Relaxed crystal structures

ZnPtTe2 (P42/mmc), relaxed in r2SCAN+rVV10:
{"group": "P4_2/mmc", "cell": {"a": 4.093, "c": 12.918}, "sites": [["Zn", "2e", 0, 0, 0.25], ["Pt", "2b", 0.5, 0.5, 0], ["Te", "4i", 0, 0.5, 0.1281]]}

Pb2PtTeO6 (R3), relaxed in r2SCAN+rVV10:
{"group": "R3", "cell": {"a": 5.791, "c": 14.26}, "sites": [["Pt", "3a", 0, 0, 0], ["Te", "3a", 0, 0, 0.4921], ["Pb", "3a", 0, 0, 0.2397], ["Pb", "3a", 0, 0, 0.7269], ["O", "9b", 0.2197, 0.3322, 0.0842], ["O", "9b", 0.7751, 0.664, 0.9264]]}

TeO2 (P-3), relaxed in r2SCAN+rVV10:
{"group": "P-3", "cell": {"a": 6.023, "c": 4.019}, "sites": [["Te", "1a", 0, 0, 0], ["Te", "2d", "1/3", "2/3", -0.0537], ["O", "6g", 0.1023, 0.3772, 0.2211]]}

MoTe2 (P63/mmc), relaxed in r2SCAN+rVV10:
{"group": "P6_3/mmc", "cell": {"a": 3.54, "c": 29.828}, "sites": [["Mo", "4f", "1/3", "2/3", 0.1188], ["Te", "4f", "2/3", "1/3", 0.0586], ["Te", "4f", "2/3", "1/3", 0.179]]}
